Relaxed point defects in Sr3Ba5Ca8Si8 (Pm)

Each is one defect in a periodic cell, named by the atoms that it adds and removes. Nearby atoms may have rearranged, and its site needn't be the most stable one. Unless it was free, the lattice is the bulk crystal's, which may come from another functional.

Si in place of one Ca atom (Ba10Ca15Si17Sr6, charge +1, atomic moments summing to 0.3 μB), relaxed in r2SCAN+rVV10:
48
Lattice="-8.3373 0 -9.0908 8.3706 0 -9.0923 8.354 -10.0032 -0.0008" pbc="T T T"
Sr 8.381 -7.791 -15.399
Sr 0.032 -2.221 -15.391
Si 2.348 -4.997 -14.617
Ca 5.468 -5.006 -14.391
Ca 5.457 -10.002 -14.289
Si 2.362 -0.002 -14.306
Ca 2.953 -7.534 -12.987
Ca 3.003 -2.546 -12.87
Si 6.1 -7.536 -12.707
Si -2.259 -2.465 -12.717
Si 6.123 -2.513 -12.701
Ba 8.482 -5.067 -12.113
Ba 0.128 -4.907 -12.097
Sr 8.577 -10 -11.966
Ba 4.4 -5.094 -10.696
Ba -3.992 -0.015 -10.682
Ba 4.348 -0.011 -10.711
Si 1.729 -7.854 -9.989
Si 10.243 -7.48 -10.003
Si 1.89 -2.54 -9.995
Ca -1.193 -7.497 -9.814
Ca 7.165 -2.515 -9.821
Ca 7.194 -7.531 -9.725
Ca -1.155 -2.475 -9.74
Si -7.394 -0.011 -8.937
Ca 9.565 -10 -8.37
Ca 1.158 -5.032 -8.35
Ca 9.507 -4.968 -8.349
Si 6.856 -0.002 -8.2
Si -1.814 -4.981 -8.144
Si 6.529 -5.005 -8.15
Si 6.537 -9.998 -8.046
Ba 4.041 -2.571 -7.451
Ba 3.852 -7.724 -7.401
Ba 12.394 -7.439 -7.447
Ba -4.5 -2.263 -7.392
Sr 8.14 -7.516 -6.191
Sr -0.213 -2.497 -6.184
Si 2.335 -5.006 -5.528
Si 2.307 0.001 -5.512
Ca 5.454 -5.007 -5.293
Ca -2.9 0.001 -5.134
Ca 2.928 -2.469 -3.895
Ca 2.994 -7.454 -3.783
Si 6.108 -7.483 -3.601
Sr 0.153 -0.004 -3.013
Ba 4.387 -4.891 -1.586
Si 1.721 -2.178 -0.875

Si in place of one Ca atom (Ba10Ca15Si17Sr6, charge -1, atomic moments summing to 0.3 μB), relaxed in r2SCAN+rVV10:
48
Lattice="-8.3373 0 -9.0908 8.3706 0 -9.0923 8.354 -10.0032 -0.0008" pbc="T T T"
Sr 8.189 -7.523 -15.252
Sr -0.269 -2.477 -15.236
Si 10.699 -9.726 -14.506
Si 2.368 -4.929 -14.547
Ca 5.47 -4.996 -14.284
Ca -2.916 -0.011 -14.27
Ca 2.927 -7.514 -12.896
Ca 2.989 -2.397 -12.94
Si -2.335 -2.565 -12.774
Si 6.077 -2.43 -12.762
Si 6.091 -7.528 -12.648
Sr 8.682 -9.668 -11.976
Ba 8.686 -5.298 -11.972
Ba 0.204 -4.967 -12.045
Ba 12.474 -9.541 -11.043
Ba 4.411 -4.944 -10.724
Ba -3.977 -0.048 -10.732
Si 1.881 -2.461 -10.079
Si 1.911 -7.536 -10.017
Ca -1.172 -2.513 -9.873
Ca 7.176 -2.454 -9.87
Ca -1.092 -7.525 -9.721
Ca 7.106 -7.512 -9.608
Si 10.067 -7.521 -9.616
Ca 1.213 -4.977 -8.419
Ca -7.135 -0.033 -8.408
Ca 9.55 -4.911 -8.31
Ca 1.19 -0.089 -8.332
Si 14.898 -9.999 -8.083
Si -1.816 -4.999 -8.113
Si 6.526 -4.919 -8.1
Si -1.845 -0.07 -8.088
Ba 4.019 -7.517 -7.491
Ba -4.267 -2.583 -7.53
Ba 4.081 -2.411 -7.487
Ba 12.382 -7.501 -7.361
Sr 8.327 -7.54 -6.23
Sr -0.269 -2.512 -6.158
Si 2.382 -5.271 -5.509
Si 2.283 -0.062 -5.415
Ca 5.447 -5.163 -5.28
Ca 5.444 -9.886 -5.245
Si 2.631 -7.483 -4.408
Ca 2.935 -2.561 -3.849
Si 6.446 -7.531 -3.621
Sr 0.193 -0.006 -2.953
Ba 4.176 -5.409 -1.957
Si 1.852 -2.498 -0.983

Si in place of one Ca atom (Ba10Ca15Si17Sr6, charge -3, atomic moments summing to 0.3 μB), loosely relaxed in r2SCAN+rVV10:
48
Lattice="-8.3373 0 -9.0908 8.3706 0 -9.0923 8.354 -10.0032 -0.0008" pbc="T T T"
Sr 8.225 -7.333 -15.312
Sr -0.18 -2.546 -15.21
Si 10.577 -9.93 -14.602
Si 2.282 -5.053 -14.54
Ca 5.378 -5.059 -14.271
Ca -2.878 -0.043 -14.322
Ca 3.015 -2.429 -13.174
Ca 3.01 -7.609 -12.985
Si 6.092 -2.468 -12.753
Si 6.133 -7.569 -12.709
Si -2.214 -2.502 -12.655
Sr 8.535 -9.967 -12.003
Ba 8.511 -5.017 -11.91
Ba 0.312 -5.07 -11.807
Ba 4.41 -0.046 -10.774
Ba 4.409 -9.994 -10.654
Ba 4.162 -4.886 -10.681
Si 1.969 -2.267 -10.389
Si 1.824 -7.83 -10.284
Si 10.166 -7.568 -9.999
Ca 7.179 -2.502 -9.753
Ca -1.092 -7.529 -9.725
Ca 7.122 -7.52 -9.689
Ca -1.044 -2.592 -9.709
Si 1.493 -3.92 -8.76
Ca -7.142 -0.053 -8.389
Ca 1.197 -0.122 -8.376
Ca 9.597 -5.038 -8.324
Si -2.026 -5.06 -8.075
Si 6.524 -4.991 -8.078
Si -1.767 -0.062 -8.138
Si 6.537 -0.028 -8.105
Ba 3.535 -6.937 -7.644
Ba 12.369 -7.59 -7.489
Ba -4.284 -2.561 -7.515
Ba 3.912 -2.572 -7.368
Sr 8.181 -7.544 -6.151
Sr -0.086 -2.837 -6.183
Si 2.291 -0.051 -5.498
Ca 5.382 -9.915 -5.386
Ca 5.484 -5.063 -5.15
Si 2.383 -5.005 -5.13
Ca 2.968 -7.564 -3.817
Ca 2.972 -2.459 -3.752
Si 6.137 -7.573 -3.586
Sr 0.165 -0.053 -2.997
Ba 4.361 -5.055 -1.659
Si 1.841 -2.553 -0.905

Ba in place of one Si atom (Ba11Ca16Si15Sr6, charge +2, atomic moments summing to 0.7 μB), relaxed in r2SCAN+rVV10:
48
Lattice="-8.3373 0 -9.0908 8.3706 0 -9.0923 8.354 -10.0032 -0.0008" pbc="T T T"
Sr 7.792 -7.995 -15.264
Sr -0.211 -2.397 -15.288
Si 10.592 -9.825 -14.592
Si 2.437 -4.963 -14.638
Ca 5.551 -4.984 -14.27
Ca -3.09 -0.099 -14.247
Ca 2.991 -2.429 -12.971
Ca 2.966 -7.497 -12.931
Si -2.276 -2.494 -12.667
Ca 11.412 -7.652 -12.644
Si 6.067 -7.568 -12.645
Si 6.08 -2.416 -12.648
Ba 0.169 -4.969 -12.318
Sr 8.552 -9.977 -12.023
Ba 8.529 -5.006 -11.893
Ba 4.449 -4.995 -10.698
Ba -3.926 -0.026 -10.712
Ba 4.449 -0.046 -10.622
Si 1.875 -2.353 -10.194
Si 1.893 -7.569 -10.102
Si 10.245 -7.506 -9.927
Ca -1.124 -7.51 -9.77
Ca -1.128 -2.466 -9.772
Ca 7.223 -2.5 -9.756
Ca 7.248 -7.519 -9.748
Ca 1.16 -4.929 -9.115
Ca 1.234 -9.983 -8.427
Ca 1.238 -0.005 -8.413
Ca 9.559 -4.977 -8.32
Si 6.542 -9.984 -8.073
Si 6.567 -4.995 -8.05
Si 6.497 -0.074 -8.06
Si -1.573 -5.001 -7.965
Ba 4.192 -7.628 -7.577
Ba 4.021 -2.496 -7.509
Ba 12.32 -7.482 -7.382
Ba -4.347 -2.482 -7.411
Sr 8.185 -7.599 -6.188
Sr -0.357 -2.242 -6.159
Ba 1.576 -5.572 -6.089
Si 2.204 -0.032 -5.464
Ca 5.375 -9.951 -5.16
Ca 5.513 -4.985 -5.2
Ca 2.909 -2.494 -3.77
Si 6.105 -7.492 -3.589
Sr 0.196 -0.003 -2.933
Ba 4.458 -4.977 -1.476
Si 1.876 -2.484 -0.907

Ba in place of one Si atom (Ba11Ca16Si15Sr6, charge +4), loosely relaxed in r2SCAN+rVV10:
48
Lattice="-8.3373 0 -9.0908 8.3706 0 -9.0923 8.354 -10.0032 -0.0008" pbc="T T T"
Sr 8.207 -7.586 -15.284
Sr -0.136 -2.411 -15.188
Si 2.387 -5.014 -14.582
Si 2.175 -0.03 -14.57
Ca 5.58 -5.018 -14.493
Ca 5.521 -9.969 -14.228
Ca 2.932 -7.683 -13.005
Ca 2.967 -2.349 -13.011
Si 6.131 -7.492 -12.725
Si 6.141 -2.538 -12.735
Si -2.207 -2.443 -12.64
Ba 8.632 -5.01 -12.179
Ba 0.189 -4.987 -12.034
Sr 0.24 -0.001 -12.031
Ba 4.034 -5.019 -11.568
Ba 4.428 -9.993 -10.677
Ba 4.443 -0.02 -10.691
Si 10.223 -7.506 -10.065
Si 2.021 -7.49 -9.997
Si 2.041 -2.558 -10.015
Ca 7.229 -7.602 -9.889
Ca 7.238 -2.445 -9.888
Ca -1.08 -7.532 -9.753
Ca -1.088 -2.503 -9.752
Ca 9.531 -9.95 -8.454
Ca -7.192 -0.082 -8.457
Ca 1.22 -5.016 -8.385
Ba 4.771 -5.036 -8.357
Ca 9.532 -5.009 -8.372
Si 6.565 -9.974 -8.077
Si -1.732 -5.012 -8.137
Si 6.544 -0.051 -8.053
Ba 12.37 -7.492 -7.446
Ba -4.353 -2.536 -7.445
Ba 3.812 -2.017 -7.25
Ba 3.807 -8.028 -7.222
Sr -0.145 -2.484 -6.209
Sr 8.19 -7.621 -6.122
Si 2.601 -5.034 -5.647
Si 2.185 -0.012 -5.482
Ca -2.811 -0.073 -5.157
Ca 5.499 -5.027 -4.885
Ca 3.028 -7.543 -3.796
Ca 3.016 -2.506 -3.806
Si 6.151 -7.604 -3.552
Sr 0.231 -0.05 -2.958
Ba 4.388 -5.023 -1.485
Si 1.851 -2.543 -0.971

Ba in place of one Si atom (Ba11Ca16Si15Sr6, charge -2), relaxed in r2SCAN+rVV10:
48
Lattice="-8.3373 0 -9.0908 8.3706 0 -9.0923 8.354 -10.0032 -0.0008" pbc="T T T"
Ba 3.734 -2.667 -16.486
Sr 8.24 -7.533 -15.271
Sr -0.178 -2.487 -15.274
Si 2.312 -5.05 -14.623
Si 10.674 -10.001 -14.547
Ca 5.479 -9.985 -14.364
Ca 5.464 -4.95 -14.349
Ca 3.028 -7.499 -12.972
Ca 2.999 -2.495 -12.916
Si 6.138 -7.45 -12.828
Si -2.227 -2.509 -12.815
Si 6.119 -2.515 -12.66
Ba 0.239 -5.02 -12.072
Ba 8.576 -5.001 -12.074
Sr 8.567 -9.981 -12.043
Ba -4.089 -0.038 -10.971
Ba 12.745 -9.968 -10.613
Ba 4.425 -5.111 -10.64
Si 1.84 -7.487 -10.113
Si 1.954 -2.494 -10.074
Si 10.246 -7.519 -10.05
Ca -1.055 -2.527 -9.956
Ca 7.194 -7.5 -9.909
Ca 7.214 -2.476 -9.775
Ca -1.132 -7.48 -9.748
Ca 1.328 -9.998 -8.439
Ca 1.218 -4.982 -8.424
Ca 9.514 -5.022 -8.439
Ca 1.26 -0.012 -8.387
Si 14.965 -9.985 -8.088
Si 6.574 -4.982 -8.062
Si -1.77 -4.908 -8.102
Ba -2.677 -0.275 -8.115
Ba 3.93 -7.491 -7.467
Ba 12.382 -7.432 -7.466
Ba 4.069 -2.535 -7.449
Sr 8.211 -7.452 -6.097
Sr -0.082 -2.571 -6.063
Si 2.337 -4.998 -5.551
Si 10.671 -9.99 -5.476
Ca 5.421 -5.059 -5.249
Ca 5.399 -9.975 -4.942
Ca 2.993 -2.49 -3.911
Ca 2.963 -7.482 -3.83
Si 6.07 -7.492 -3.495
Sr 8.587 -9.981 -2.954
Ba 4.433 -4.834 -1.56
Si 1.824 -2.49 -1.05

Ba in place of one Si atom (Ba11Ca16Si15Sr6, charge +3, atomic moments summing to 0.9 μB), loosely relaxed in r2SCAN+rVV10:
48
Lattice="-8.3373 0 -9.0908 8.3706 0 -9.0923 8.354 -10.0032 -0.0008" pbc="T T T"
Sr -0.212 -2.41 -15.283
Sr 7.8 -7.983 -15.249
Si 10.59 -9.834 -14.6
Si 2.442 -4.968 -14.645
Ca 5.535 -4.991 -14.259
Ca -3.097 -0.086 -14.238
Ca 2.992 -2.436 -12.974
Ca 2.966 -7.497 -12.911
Si -2.333 -2.522 -12.68
Si 6.103 -2.428 -12.651
Ca 11.388 -7.679 -12.643
Si 6.062 -7.575 -12.627
Ba 0.159 -4.955 -12.353
Sr 8.563 -9.975 -12.023
Ba 8.578 -5.015 -11.971
Ba 4.464 -5.007 -10.693
Ba -3.942 -0.03 -10.689
Ba 4.461 -0.022 -10.629
Si 1.873 -2.329 -10.215
Si 1.901 -7.552 -10.073
Si 10.235 -7.485 -9.929
Ca 7.244 -7.517 -9.753
Ca -1.128 -2.469 -9.783
Ca 7.237 -2.509 -9.765
Ca -1.115 -7.504 -9.75
Ca 1.172 -4.899 -9.156
Ca 1.229 -9.987 -8.432
Ca 9.591 -10.002 -8.428
Ca 9.539 -4.971 -8.31
Si 6.542 -9.993 -8.076
Si 6.496 -0.076 -8.057
Si 6.536 -4.994 -8.025
Si -1.5 -5.01 -7.906
Ba 4.2 -7.675 -7.581
Ba 4.022 -2.425 -7.533
Ba 12.313 -7.494 -7.373
Ba -4.373 -2.484 -7.408
Sr 8.186 -7.607 -6.182
Ba 1.638 -5.585 -6.161
Sr -0.347 -2.226 -6.184
Si 2.194 -0.023 -5.466
Ca 5.377 -9.957 -5.152
Ca 5.486 -5.01 -5.191
Ca 2.894 -2.435 -3.742
Si 6.087 -7.487 -3.581
Sr 0.193 -0.023 -2.924
Ba 4.451 -4.992 -1.413
Si 1.876 -2.499 -0.912

Ba in place of one Si atom (Ba11Ca16Si15Sr6, charge +1, atomic moments summing to 0.3 μB), relaxed in r2SCAN+rVV10:
48
Lattice="-8.3373 0 -9.0908 8.3706 0 -9.0923 8.354 -10.0032 -0.0008" pbc="T T T"
Sr -0.219 -2.399 -15.296
Sr 7.791 -7.93 -15.205
Si 2.449 -4.957 -14.653
Si 10.607 -9.842 -14.588
Ca -3.094 -0.1 -14.251
Ca 5.551 -4.985 -14.232
Ca 3.003 -2.441 -12.962
Ca 2.96 -7.48 -12.91
Ca 11.372 -7.624 -12.671
Si -2.272 -2.494 -12.666
Si 6.019 -7.586 -12.61
Si 6.08 -2.407 -12.638
Ba 0.156 -4.963 -12.363
Sr 8.554 -9.969 -12.027
Ba 8.555 -5.016 -11.952
Ba -3.937 -0.034 -10.717
Ba 4.434 -4.995 -10.61
Ba 4.443 -0.04 -10.616
Si 1.863 -2.331 -10.206
Si 1.887 -7.577 -10.089
Si 10.258 -7.51 -9.925
Ca -1.121 -7.518 -9.752
Ca 7.261 -7.501 -9.757
Ca -1.131 -2.453 -9.775
Ca 7.229 -2.52 -9.755
Ca 1.134 -4.921 -9.188
Ca 1.221 -9.973 -8.402
Ca 1.238 -0.007 -8.409
Ca 9.575 -4.971 -8.348
Si 6.548 -9.975 -8.076
Si -1.572 -4.997 -7.952
Si 6.61 -5.001 -8.01
Si 6.501 -0.071 -8.044
Ba 4.202 -7.616 -7.588
Ba 3.984 -2.538 -7.495
Ba 12.319 -7.489 -7.365
Ba -4.348 -2.472 -7.4
Ba 1.658 -5.631 -6.262
Sr 8.184 -7.59 -6.192
Sr -0.358 -2.269 -6.156
Si 2.2 -0.013 -5.455
Ca 5.378 -9.946 -5.156
Ca 5.473 -4.989 -5.183
Ca 2.903 -2.52 -3.795
Si 6.108 -7.498 -3.579
Sr 0.204 -0.012 -2.92
Ba 4.469 -4.982 -1.465
Si 1.885 -2.472 -0.913

Ba in place of one Si atom (Ba11Ca16Si15Sr6, charge +5, atomic moments summing to 0.2 μB), loosely relaxed in r2SCAN+rVV10:
48
Lattice="-8.3373 0 -9.0908 8.3706 0 -9.0923 8.354 -10.0032 -0.0008" pbc="T T T"
Sr 8.211 -7.587 -15.287
Sr -0.101 -2.367 -15.16
Si 2.356 -5.014 -14.588
Si 2.179 -0.025 -14.559
Ca 5.562 -5.022 -14.498
Ca 5.513 -9.973 -14.227
Ca 2.934 -7.681 -12.993
Ca 2.969 -2.353 -13.011
Si 6.129 -7.494 -12.731
Si 6.142 -2.544 -12.747
Si -2.205 -2.439 -12.642
Ba 8.647 -5.008 -12.234
Sr 8.598 -9.993 -12.033
Ba 0.201 -4.992 -12.007
Ba 4.04 -5.019 -11.555
Ba 4.424 -9.999 -10.673
Ba 4.43 -0.017 -10.696
Si 10.194 -7.487 -10.065
Si 2.029 -7.48 -9.982
Si 2.06 -2.574 -10.007
Ca 7.204 -7.618 -9.91
Ca 7.207 -2.421 -9.914
Ca -1.075 -7.532 -9.759
Ca -1.081 -2.509 -9.762
Ca 9.533 -9.947 -8.463
Ca -7.191 -0.086 -8.462
Ca 1.185 -5.017 -8.382
Ca 9.608 -5.009 -8.382
Ba 4.724 -5.029 -8.32
Si 6.568 -9.97 -8.076
Si -1.745 -5.011 -8.133
Si 6.541 -0.06 -8.059
Ba -4.347 -2.535 -7.454
Ba 12.374 -7.503 -7.447
Ba 3.811 -8.047 -7.223
Ba 3.806 -2.005 -7.247
Sr -0.142 -2.476 -6.208
Sr 8.231 -7.666 -6.097
Si 2.627 -5.028 -5.681
Si 2.181 -0.009 -5.473
Ca -2.817 -0.071 -5.154
Ca 5.496 -5.023 -4.852
Ca 3.02 -7.53 -3.806
Ca 3.016 -2.512 -3.809
Si 6.154 -7.603 -3.556
Sr 0.234 -0.057 -2.951
Ba 4.409 -5.027 -1.477
Si 1.82 -2.556 -0.974

Ba in place of one Si atom (Ba11Ca16Si15Sr6, charge -1, atomic moments summing to 0.3 μB), relaxed in r2SCAN+rVV10:
48
Lattice="-8.3373 0 -9.0908 8.3706 0 -9.0923 8.354 -10.0032 -0.0008" pbc="T T T"
Ba 3.703 -2.797 -16.504
Sr 8.237 -7.529 -15.279
Sr -0.182 -2.471 -15.303
Si 10.732 -9.998 -14.597
Si 2.303 -5.067 -14.638
Ca 5.49 -9.984 -14.369
Ca 5.475 -4.968 -14.343
Ca 3.018 -7.504 -12.97
Ca 3.007 -2.487 -12.938
Si 6.143 -7.471 -12.817
Si -2.223 -2.501 -12.837
Si 6.121 -2.502 -12.679
Sr 8.597 -9.974 -12.069
Ba 0.25 -5.024 -12.091
Ba 8.581 -5.013 -12.073
Ba -4.035 -0.04 -10.944
Ba 4.433 -5.07 -10.683
Ba 12.737 -9.979 -10.594
Si 1.845 -7.473 -10.112
Si 10.236 -7.538 -10.062
Si 1.97 -2.491 -10.087
Ca -1.048 -2.546 -9.994
Ca 7.181 -7.522 -9.889
Ca 7.21 -2.466 -9.792
Ca -1.13 -7.46 -9.743
Ca 1.33 -9.98 -8.456
Ca 9.48 -5.062 -8.457
Ca 1.218 -4.956 -8.43
Ca 1.208 -0.023 -8.402
Si 14.971 -9.969 -8.094
Si 6.55 -4.972 -8.086
Si -1.768 -4.88 -8.075
Ba -2.712 -0.356 -7.971
Ba 12.364 -7.474 -7.464
Ba 3.926 -7.405 -7.441
Ba 4.057 -2.51 -7.441
Sr 8.189 -7.483 -6.098
Sr -0.06 -2.572 -6.052
Si 10.666 -9.993 -5.482
Si 2.334 -4.984 -5.545
Ca 5.433 -5.034 -5.242
Ca 5.412 -9.933 -4.863
Ca 2.994 -2.487 -3.898
Ca 2.975 -7.475 -3.824
Si 6.074 -7.447 -3.475
Sr 8.592 -9.969 -2.953
Ba 4.429 -4.841 -1.558
Si 1.812 -2.5 -1.044

Sr in place of one Si atom (Ba10Ca16Si15Sr7, charge +2, atomic moments summing to 0.6 μB), loosely relaxed in r2SCAN+rVV10:
48
Lattice="-8.3373 0 -9.0908 8.3706 0 -9.0923 8.354 -10.0032 -0.0008" pbc="T T T"
Sr 7.892 -7.958 -15.258
Sr -0.19 -2.427 -15.281
Si 10.59 -9.941 -14.6
Si 2.452 -4.988 -14.634
Ca 5.569 -4.998 -14.266
Ca -3.055 -0.081 -14.254
Ca 2.987 -7.51 -12.951
Ca 2.995 -2.471 -12.956
Ca 11.336 -7.635 -12.74
Si -2.305 -2.516 -12.681
Si 6.092 -7.575 -12.647
Si 6.092 -2.426 -12.645
Ba 0.144 -4.981 -12.339
Sr 0.214 -0.01 -12.024
Ba 8.575 -4.974 -11.896
Ba 4.471 -5.011 -10.69
Ba -3.928 -0.022 -10.693
Ba 4.445 0 -10.653
Si 1.88 -2.362 -10.179
Si 1.9 -7.604 -10.149
Si 10.251 -7.503 -9.947
Ca 7.242 -7.524 -9.753
Ca -1.115 -2.493 -9.772
Ca 7.237 -2.493 -9.756
Ca -1.104 -7.513 -9.747
Ca 1.215 -4.97 -9.125
Ca 1.239 -10 -8.44
Ca 9.591 -9.997 -8.431
Ca 9.558 -4.991 -8.295
Si 6.527 -9.978 -8.069
Si 6.56 -4.998 -8.052
Si 6.518 -0.063 -8.061
Si -1.494 -5.003 -7.927
Ba 4.121 -7.595 -7.541
Ba 4.032 -2.459 -7.519
Ba 12.348 -7.496 -7.386
Ba -4.36 -2.507 -7.41
Sr 8.157 -7.601 -6.198
Sr -0.375 -2.158 -6.163
Sr 1.47 -5.217 -6.021
Si 2.213 -0.026 -5.482
Ca 5.339 -9.963 -5.155
Ca 5.444 -5.014 -5.221
Ca 2.894 -2.444 -3.731
Si 6.08 -7.504 -3.583
Sr 0.199 -0.014 -2.924
Ba 4.451 -4.997 -1.479
Si 1.884 -2.503 -0.887

Sr in place of one Si atom (Ba10Ca16Si15Sr7, charge +4), relaxed in r2SCAN+rVV10:
48
Lattice="-8.3373 0 -9.0908 8.3706 0 -9.0923 8.354 -10.0032 -0.0008" pbc="T T T"
Sr 7.9 -8.009 -15.33
Sr -0.171 -2.402 -15.272
Si 10.605 -9.908 -14.618
Si 2.465 -4.989 -14.623
Ca 5.56 -4.994 -14.304
Ca -3.035 -0.079 -14.264
Ca 3.003 -7.516 -12.975
Ca 3.018 -2.453 -12.99
Ca 11.4 -7.665 -12.739
Si 6.179 -7.541 -12.681
Si -2.299 -2.515 -12.69
Si 6.177 -2.446 -12.686
Ba 0.169 -4.973 -12.325
Sr 8.591 -9.988 -12.031
Ba 8.348 -4.981 -11.541
Ba 4.436 -4.995 -10.765
Ba -3.883 -0.001 -10.702
Ba 4.464 -0.001 -10.666
Si 1.927 -7.591 -10.153
Si 1.919 -2.39 -10.185
Si 10.26 -7.49 -9.994
Ca -1.095 -7.496 -9.78
Ca -1.091 -2.487 -9.789
Ca 7.227 -7.591 -9.714
Ca 7.217 -2.414 -9.717
Ca 1.224 -4.979 -9.077
Ca 9.628 -9.986 -8.457
Ca -7.082 -0.001 -8.467
Ca 9.589 -4.98 -8.251
Si 6.536 -9.978 -8.078
Si 6.555 -4.99 -8.114
Si 6.51 -0.038 -8.082
Si -1.472 -4.999 -7.931
Ba 4.123 -7.62 -7.541
Ba 4.067 -2.408 -7.526
Ba 12.363 -7.481 -7.418
Ba -4.334 -2.502 -7.434
Sr 8.179 -7.599 -6.174
Sr -0.391 -2.068 -6.236
Sr 1.26 -5.155 -5.839
Si 2.228 -0.05 -5.495
Ca 5.358 -9.943 -5.17
Ca 5.512 -4.999 -5.25
Ca 2.95 -2.389 -3.687
Si 6.084 -7.479 -3.605
Sr 0.205 -0.004 -2.949
Ba 4.482 -4.99 -1.481
Si 1.891 -2.508 -0.899

Sr in place of one Si atom (Ba10Ca16Si15Sr7, charge -2), loosely relaxed in r2SCAN+rVV10:
48
Lattice="-8.3373 0 -9.0908 8.3706 0 -9.0923 8.354 -10.0032 -0.0008" pbc="T T T"
Sr 8.024 -7.662 -15.268
Sr -0.085 -2.371 -15.319
Si 2.351 -5.018 -14.62
Si 2.24 -0.073 -14.549
Ca 5.493 -5.025 -14.306
Ca -3.011 -0.017 -14.297
Ca 2.97 -7.504 -12.953
Ca 2.995 -2.51 -12.952
Ca 11.345 -7.719 -12.775
Si -2.313 -2.508 -12.777
Si 6.051 -7.572 -12.661
Si 6.075 -2.44 -12.694
Ba 0.203 -4.947 -12.104
Ba 8.555 -4.999 -12.006
Sr 0.19 0.001 -12.036
Ba 4.373 -9.888 -10.584
Ba 4.368 -5.01 -10.577
Ba 4.401 -0.12 -10.637
Si 1.782 -7.54 -10.142
Si 1.783 -2.5 -10.141
Si 10.219 -7.566 -10.011
Ca -1.24 -7.52 -9.8
Ca 7.232 -7.513 -9.783
Ca -1.238 -2.48 -9.807
Ca 7.242 -2.504 -9.797
Ca 1.054 -5.019 -8.673
Ca 1.226 -9.925 -8.405
Ca 9.595 -5.006 -8.361
Ca 1.237 -0.081 -8.425
Si 6.64 -5.006 -8.225
Si 6.565 -9.992 -8.072
Si -1.852 -4.991 -8.097
Si 6.547 -0.026 -8.075
Ba 12.333 -7.574 -7.484
Ba 4.009 -7.494 -7.519
Ba 4.037 -2.471 -7.527
Ba -4.366 -2.446 -7.435
Sr 8.256 -7.648 -6.231
Sr -0.33 -2.348 -6.175
Sr 2.559 -4.912 -5.604
Si 10.56 -9.947 -5.478
Ca 5.946 -5.04 -5.356
Ca 5.348 -9.98 -5.226
Si 6.079 -7.525 -3.647
Ca 2.957 -2.194 -3.629
Sr 8.488 -9.983 -2.943
Ba 4.352 -5.014 -1.64
Si 1.863 -2.438 -0.872

Sr in place of one Si atom (Ba10Ca16Si15Sr7, charge +3, atomic moments summing to 0.3 μB), relaxed in r2SCAN+rVV10:
48
Lattice="-8.3373 0 -9.0908 8.3706 0 -9.0923 8.354 -10.0032 -0.0008" pbc="T T T"
Sr 7.9 -7.988 -15.312
Sr -0.177 -2.416 -15.278
Si 10.599 -9.906 -14.601
Si 2.477 -4.994 -14.623
Ca 5.581 -5.001 -14.286
Ca -3.04 -0.089 -14.262
Ca 3.007 -7.52 -12.968
Ca 3.015 -2.465 -12.974
Si 6.157 -7.56 -12.665
Si -2.29 -2.516 -12.688
Si 6.168 -2.438 -12.677
Ba 0.163 -4.975 -12.336
Sr 0.232 0.001 -12.026
Ba 8.462 -4.984 -11.641
Ba 12.811 -9.996 -10.674
Ba 4.457 -5.004 -10.712
Ba -3.901 -0.003 -10.693
Si 1.908 -7.614 -10.18
Si 1.903 -2.372 -10.192
Si 10.27 -7.499 -9.972
Ca -1.091 -7.499 -9.775
Ca -1.089 -2.495 -9.788
Ca 7.246 -7.562 -9.722
Ca 7.236 -2.444 -9.719
Ca 1.254 -4.987 -9.099
Ca 1.264 -9.998 -8.456
Ca 9.622 -9.985 -8.451
Ca 9.595 -4.984 -8.261
Si 6.528 -9.966 -8.077
Si 6.588 -4.998 -8.086
Si 6.513 -0.046 -8.077
Si -1.464 -4.999 -7.932
Ba 4.089 -7.575 -7.552
Ba 4.037 -2.444 -7.54
Ba 12.358 -7.493 -7.405
Ba -4.341 -2.497 -7.419
Sr 8.165 -7.583 -6.19
Sr -0.408 -2.059 -6.228
Sr 1.318 -5.105 -5.925
Si 2.225 -0.071 -5.489
Ca 5.447 -4.998 -5.251
Ca 5.338 -9.928 -5.169
Ca 3.001 -7.603 -3.655
Ca 2.958 -2.429 -3.678
Si 6.077 -7.477 -3.601
Sr 0.209 -0.005 -2.937
Ba 4.464 -4.995 -1.482
Si 1.896 -2.502 -0.877

Sr in place of one Si atom (Ba10Ca16Si15Sr7, charge +1, atomic moments summing to 0.3 μB), relaxed in r2SCAN+rVV10:
48
Lattice="-8.3373 0 -9.0908 8.3706 0 -9.0923 8.354 -10.0032 -0.0008" pbc="T T T"
Sr -0.217 -2.422 -15.287
Sr 7.84 -7.95 -15.234
Si 10.602 -9.916 -14.594
Si 2.459 -4.967 -14.649
Ca -3.074 -0.094 -14.257
Ca 5.579 -4.992 -14.236
Ca 3.005 -2.465 -12.95
Ca 2.98 -7.476 -12.926
Ca 11.376 -7.651 -12.713
Si -2.283 -2.511 -12.676
Si 6.063 -7.583 -12.627
Si 6.097 -2.414 -12.637
Ba 0.139 -4.986 -12.364
Sr 0.203 0.001 -12.032
Ba 8.588 -4.98 -11.939
Ba -3.927 -0.028 -10.71
Ba 4.464 -5 -10.615
Ba 4.457 -0.032 -10.627
Si 1.867 -2.32 -10.194
Si 1.897 -7.605 -10.122
Si 10.262 -7.499 -9.949
Ca 7.255 -7.503 -9.764
Ca -1.122 -2.477 -9.768
Ca -1.098 -7.508 -9.748
Ca 7.227 -2.517 -9.747
Ca 1.191 -4.939 -9.181
Ca 1.233 -9.992 -8.416
Ca 9.588 -9.987 -8.423
Ca 9.571 -4.982 -8.332
Si 6.535 -9.968 -8.078
Si 6.514 -0.07 -8.054
Si 6.593 -5.008 -8.004
Si -1.498 -5.01 -7.927
Ba 4.124 -7.61 -7.54
Ba 3.971 -2.499 -7.487
Ba 12.327 -7.491 -7.376
Ba -4.343 -2.49 -7.407
Sr 8.164 -7.589 -6.19
Sr 1.503 -5.367 -6.174
Sr -0.362 -2.194 -6.16
Si 10.563 -9.991 -5.47
Ca 5.369 -9.961 -5.16
Ca 5.395 -5.019 -5.196
Ca 2.9 -2.47 -3.775
Si 6.1 -7.507 -3.581
Sr 8.555 -9.996 -2.93
Ba 4.465 -4.997 -1.478
Si 1.886 -2.488 -0.906
